Relaxed structures from a DFT study of CHOH adsorbed on Si-terminated Mo5Si3(110)

They can include metastable forms and reference structures, such as a clean host or a free molecule. Learned potentials proposed many of the starting structures, and made any amorphous part.

A slab (CH2Mo30OSi24), relaxed in rev-vdW-DF2 with the first 21 atoms held:
58
Lattice="10.0396 0 0 -0.743 10.012 0 0 0 22.5" pbc="T T F"
Si 9.141 0.834 6
Si 7.344 2.503 6
Si 5.547 4.172 6
Si 3.75 5.84 6
Si 1.953 7.509 6
Si 0.156 9.178 6
Mo 6.842 0.161 7.01
Mo 1.4 1.508 7.01
Mo 3.248 3.498 7.01
Mo 7.846 4.845 7.01
Mo -0.346 6.835 7.01
Mo 4.251 8.183 7.01
Si 4.121 0.834 7.129
Si 0.527 4.172 7.129
Si 6.973 7.509 7.129
Mo 8.93 2.409 8.058
Mo 5.758 2.597 8.058
Mo 5.335 5.746 8.058
Mo 2.164 5.935 8.058
Mo 1.741 9.083 8.058
Mo 8.61 9.272 8.058
Mo 5.006 0.021 9.421
Si 0.777 0.836 9.377
Si 7.455 0.854 9.383
Mo 3.239 1.655 9.424
Mo 1.412 3.352 9.42
Si 3.878 4.175 9.379
Si 7.207 4.169 9.389
Mo -0.349 4.993 9.418
Mo 7.861 6.696 9.431
Si 0.299 7.497 9.381
Si 3.626 7.498 9.39
Mo 6.097 8.335 9.431
Mo 8.935 2.429 10.735
Mo 5.366 5.779 10.728
Mo 1.762 9.089 10.733
Mo 8.594 9.255 10.726
Mo 5.723 2.589 10.793
Mo 2.157 5.9 10.787
Mo 6.843 0.159 11.739
Mo 1.38 1.486 11.724
Mo 3.162 3.409 11.704
Mo 7.933 4.889 11.723
Mo -0.343 6.838 11.738
Mo 4.289 8.261 11.73
Si 4.118 0.831 11.822
Si 0.527 4.17 11.82
Si 6.985 7.52 11.848
Si 5.697 4.264 12.738
Si 3.82 5.969 12.737
Si 9.14 0.832 12.761
Si 7.373 2.533 12.786
Si 1.98 7.536 12.783
Si 0.156 9.176 12.761
O 3.318 3.624 14.033
C 4.354 4.672 14.065
H 3.68 2.791 14.402
H 4.6 4.969 15.095

A slab (CH2Mo30OSi24), relaxed in rev-vdW-DF2 with the first 21 atoms held:
58
Lattice="10.0396 0 0 -0.743 10.012 0 0 0 22.5" pbc="T T F"
Si 9.141 0.834 6
Si 7.344 2.503 6
Si 5.547 4.172 6
Si 3.75 5.84 6
Si 1.953 7.509 6
Si 0.156 9.178 6
Mo 6.842 0.161 7.01
Mo 1.4 1.508 7.01
Mo 3.248 3.498 7.01
Mo 7.846 4.845 7.01
Mo -0.346 6.835 7.01
Mo 4.251 8.183 7.01
Si 4.121 0.834 7.129
Si 0.527 4.172 7.129
Si 6.973 7.509 7.129
Mo 8.93 2.409 8.058
Mo 5.758 2.597 8.058
Mo 5.335 5.746 8.058
Mo 2.164 5.935 8.058
Mo 1.741 9.083 8.058
Mo 8.61 9.272 8.058
Mo 4.995 0.025 9.422
Si 0.774 0.827 9.383
Si 7.461 0.842 9.376
Mo 3.237 1.657 9.428
Mo 1.407 3.355 9.42
Si 3.881 4.173 9.383
Si 7.233 4.173 9.391
Mo -0.36 4.997 9.438
Si 0.277 7.499 9.391
Si 3.618 7.518 9.377
Mo 6.082 8.336 9.4
Mo 7.847 6.694 9.512
Mo 8.935 2.416 10.735
Mo 5.757 2.612 10.719
Mo 5.377 5.791 10.732
Mo 2.162 5.929 10.736
Mo 1.727 9.086 10.717
Mo 8.567 9.23 10.741
Mo 6.825 0.188 11.731
Mo 1.407 1.515 11.735
Mo 3.241 3.493 11.734
Mo 4.229 8.197 11.731
Si 4.117 0.839 11.829
Si 0.566 4.138 11.807
Mo 7.873 4.802 11.846
Mo -0.307 6.816 11.84
Si 6.825 7.669 11.902
Si 0.141 9.188 12.749
Si 9.139 0.82 12.75
Si 7.341 2.479 12.785
Si 5.531 4.183 12.751
Si 3.77 5.846 12.753
Si 1.974 7.519 12.779
C 8.476 6.108 13.398
O 7.354 7.162 13.668
H 6.595 6.711 14.111
H 8.838 5.826 14.396

A slab (CH2Mo30OSi24), relaxed in rev-vdW-DF2 with the first 21 atoms held:
58
Lattice="10.0396 0 0 -0.743 10.012 0 0 0 22.5" pbc="T T F"
Si 9.141 0.834 6
Si 7.344 2.503 6
Si 5.547 4.172 6
Si 3.75 5.84 6
Si 1.953 7.509 6
Si 0.156 9.178 6
Mo 6.842 0.161 7.01
Mo 1.4 1.508 7.01
Mo 3.248 3.498 7.01
Mo 7.846 4.845 7.01
Mo -0.346 6.835 7.01
Mo 4.251 8.183 7.01
Si 4.121 0.834 7.129
Si 0.527 4.172 7.129
Si 6.973 7.509 7.129
Mo 8.93 2.409 8.058
Mo 5.758 2.597 8.058
Mo 5.335 5.746 8.058
Mo 2.164 5.935 8.058
Mo 1.741 9.083 8.058
Mo 8.61 9.272 8.058
Mo 4.997 0.015 9.436
Si 0.774 0.833 9.379
Si 7.454 0.851 9.382
Mo 3.239 1.654 9.419
Mo 1.41 3.353 9.419
Si 3.89 4.19 9.364
Si 7.201 4.182 9.377
Mo -0.355 4.984 9.436
Mo 7.86 6.7 9.435
Si 0.297 7.497 9.382
Si 3.638 7.49 9.377
Mo 6.1 8.334 9.435
Mo 8.947 2.429 10.736
Mo 5.749 2.575 10.744
Mo 2.143 5.924 10.744
Mo 1.76 9.102 10.735
Mo 8.595 9.256 10.734
Mo 5.356 5.768 10.767
Mo 6.844 0.161 11.741
Mo 1.4 1.508 11.735
Mo 3.228 3.476 11.668
Mo 7.892 4.86 11.708
Mo -0.346 6.837 11.741
Mo 4.263 8.23 11.708
Si 4.112 0.857 11.849
Si 0.55 4.164 11.849
Si 6.969 7.505 11.851
Si 9.141 0.836 12.762
Si 7.365 2.533 12.773
Si 5.545 4.179 12.809
Si 3.756 5.839 12.809
Si 1.981 7.533 12.773
Si 0.157 9.178 12.762
C 4.837 5.21 14.327
H 6.156 6.637 14.39
H 4.274 4.602 15.048
O 5.651 6.088 15.029

A slab (CH2Mo30OSi24), relaxed in rev-vdW-DF2 with the first 21 atoms held:
58
Lattice="10.0396 0 0 -0.743 10.012 0 0 0 22.5" pbc="T T F"
Si 9.141 0.834 6
Si 7.344 2.503 6
Si 5.547 4.172 6
Si 3.75 5.84 6
Si 1.953 7.509 6
Si 0.156 9.178 6
Mo 6.842 0.161 7.01
Mo 1.4 1.508 7.01
Mo 3.248 3.498 7.01
Mo 7.846 4.845 7.01
Mo -0.346 6.835 7.01
Mo 4.251 8.183 7.01
Si 4.121 0.834 7.129
Si 0.527 4.172 7.129
Si 6.973 7.509 7.129
Mo 8.93 2.409 8.058
Mo 5.758 2.597 8.058
Mo 5.335 5.746 8.058
Mo 2.164 5.935 8.058
Mo 1.741 9.083 8.058
Mo 8.61 9.272 8.058
Mo 5.006 0.013 9.428
Si 0.77 0.836 9.383
Si 7.453 0.829 9.418
Mo 3.235 1.657 9.411
Mo 1.407 3.354 9.428
Si 3.872 4.176 9.384
Si 7.222 4.171 9.382
Mo -0.353 4.988 9.426
Mo 7.856 6.689 9.409
Si 0.281 7.507 9.382
Si 3.631 7.525 9.419
Mo 6.081 8.337 9.443
Mo 8.939 2.413 10.724
Mo 5.763 2.57 10.734
Mo 5.343 5.777 10.737
Mo 2.159 5.924 10.724
Mo 1.768 9.081 10.734
Mo 8.579 9.263 10.738
Mo 1.4 1.508 11.74
Mo 3.247 3.498 11.741
Mo 7.852 4.838 11.738
Mo -0.339 6.829 11.738
Si 4.067 0.885 11.763
Si 0.53 4.169 11.841
Si 7.046 7.441 11.773
Mo 6.838 0.137 11.913
Mo 4.273 8.187 11.912
Si 9.16 0.832 12.768
Si 7.349 2.519 12.768
Si 5.549 4.166 12.75
Si 3.754 5.822 12.768
Si 1.937 7.502 12.767
Si 0.16 9.176 12.751
C 5.254 9.107 13.633
H 4.629 0.374 14.171
H 5.946 8.455 14.191
O 4.526 9.779 14.604

A slab (CH2Mo30OSi24), relaxed in rev-vdW-DF2 with the first 21 atoms held:
58
Lattice="10.0396 0 0 -0.743 10.012 0 0 0 22.5" pbc="T T F"
Si 9.141 0.834 6
Si 7.344 2.503 6
Si 5.547 4.172 6
Si 3.75 5.84 6
Si 1.953 7.509 6
Si 0.156 9.178 6
Mo 6.842 0.161 7.01
Mo 1.4 1.508 7.01
Mo 3.248 3.498 7.01
Mo 7.846 4.845 7.01
Mo -0.346 6.835 7.01
Mo 4.251 8.183 7.01
Si 4.121 0.834 7.129
Si 0.527 4.172 7.129
Si 6.973 7.509 7.129
Mo 8.93 2.409 8.058
Mo 5.758 2.597 8.058
Mo 5.335 5.746 8.058
Mo 2.164 5.935 8.058
Mo 1.741 9.083 8.058
Mo 8.61 9.272 8.058
Mo 5.008 0.025 9.435
Si 0.786 0.816 9.377
Si 7.486 0.822 9.382
Mo 3.249 1.66 9.435
Mo 1.402 3.352 9.436
Si 3.86 4.189 9.382
Si 7.219 4.171 9.379
Mo -0.355 4.992 9.419
Mo 7.855 6.691 9.419
Si 0.296 7.527 9.364
Si 3.607 7.52 9.377
Mo 6.09 8.322 9.436
Mo 8.948 2.428 10.735
Mo 5.743 2.582 10.734
Mo 5.353 5.766 10.735
Mo 2.155 5.913 10.744
Mo 8.588 9.261 10.744
Mo 1.762 9.106 10.767
Mo 6.841 0.162 11.741
Mo 1.411 1.556 11.708
Mo 3.25 3.499 11.741
Mo 7.846 4.846 11.735
Mo -0.366 6.814 11.668
Mo 4.298 8.197 11.708
Si 4.118 0.831 11.85
Si 0.518 4.195 11.849
Si 6.995 7.502 11.849
Si 9.169 0.858 12.774
Si 7.346 2.504 12.762
Si 5.547 4.174 12.762
Si 3.772 5.871 12.774
Si 1.949 7.516 12.81
Si 0.162 9.178 12.808
C 1.243 8.552 14.326
H 2.566 9.976 14.385
H 0.681 7.946 15.05
O 2.057 9.432 15.025
